Relaxed crystal structures

ZnGe2MoO8 (P2), relaxed in r2SCAN:
{"group": "P2", "cell": {"a": 4.466, "b": 5.583, "c": 4.81, "beta": 91.52}, "sites": [["Mo", "1a", 0, 0.18, 0], ["Ge", "1b", 0, 0.8251, 0.5], ["Ge", "1c", 0.5, 0.6841, 0], ["Zn", "1d", 0.5, 0.3412, 0.5], ["O", "2e", 0.2411, 0.8832, 0.1808], ["O", "2e", 0.2064, 0.0974, 0.6837], ["O", "2e", 0.2686, 0.3885, 0.1454], ["O", "2e", 0.26, 0.6226, 0.6832]]}

GeMoO5 (Ima2), relaxed in r2SCAN:
{"group": "Ima2", "cell": {"a": 12.717, "b": 5.663, "c": 5.38}, "sites": [["Mo", "4a", 0, 0, 0.06], ["Ge", "4b", 0.25, 0.9055, 0.89], ["O", "8c", 0.9761, 0.2345, 0.2573], ["O", "8c", 0.1399, 0.0736, -0.0306], ["O", "4b", 0.25, 0.853, 0.5701]]}

GeMoO5 (Ima2), relaxed in r2SCAN:
{"group": "Ima2", "cell": {"a": 12.974, "b": 5.636, "c": 5.41}, "sites": [["Mo", "4a", 0, 0, 0.94], ["Ge", "4b", 0.25, 0.906, 0.9639], ["O", "8c", 0.9787, 0.2354, 0.7427], ["O", "8c", 0.1388, 0.0692, 0.0291], ["O", "4b", 0.25, 0.8503, 0.6455]]}

CdGeMoO6 (P3), relaxed in r2SCAN:
{"group": "P3", "cell": {"a": 5.057, "c": 4.8}, "sites": [["Cd", "1a", 0, 0, 0.01], ["Ge", "1b", "1/3", "2/3", 0.4549], ["Mo", "1c", "2/3", "1/3", 0.5227], ["O", "3d", 0.3799, 1.0032, 0.2672], ["O", "3d", 1.0098, 0.6359, 0.7015]]}

PbGe2O6 (Pbcn), relaxed in r2SCAN:
{"group": "Pbcn", "cell": {"a": 13.741, "b": 5.539, "c": 4.966}, "sites": [["Pb", "4c", 0, 0.2032, 0.25], ["Ge", "8d", 0.1742, 0.3465, 0.8015], ["O", "8d", 0.0994, 0.4191, 0.4934], ["O", "8d", 0.0872, 0.1154, 0.9194], ["O", "8d", 0.2559, 0.1255, 0.6346]]}
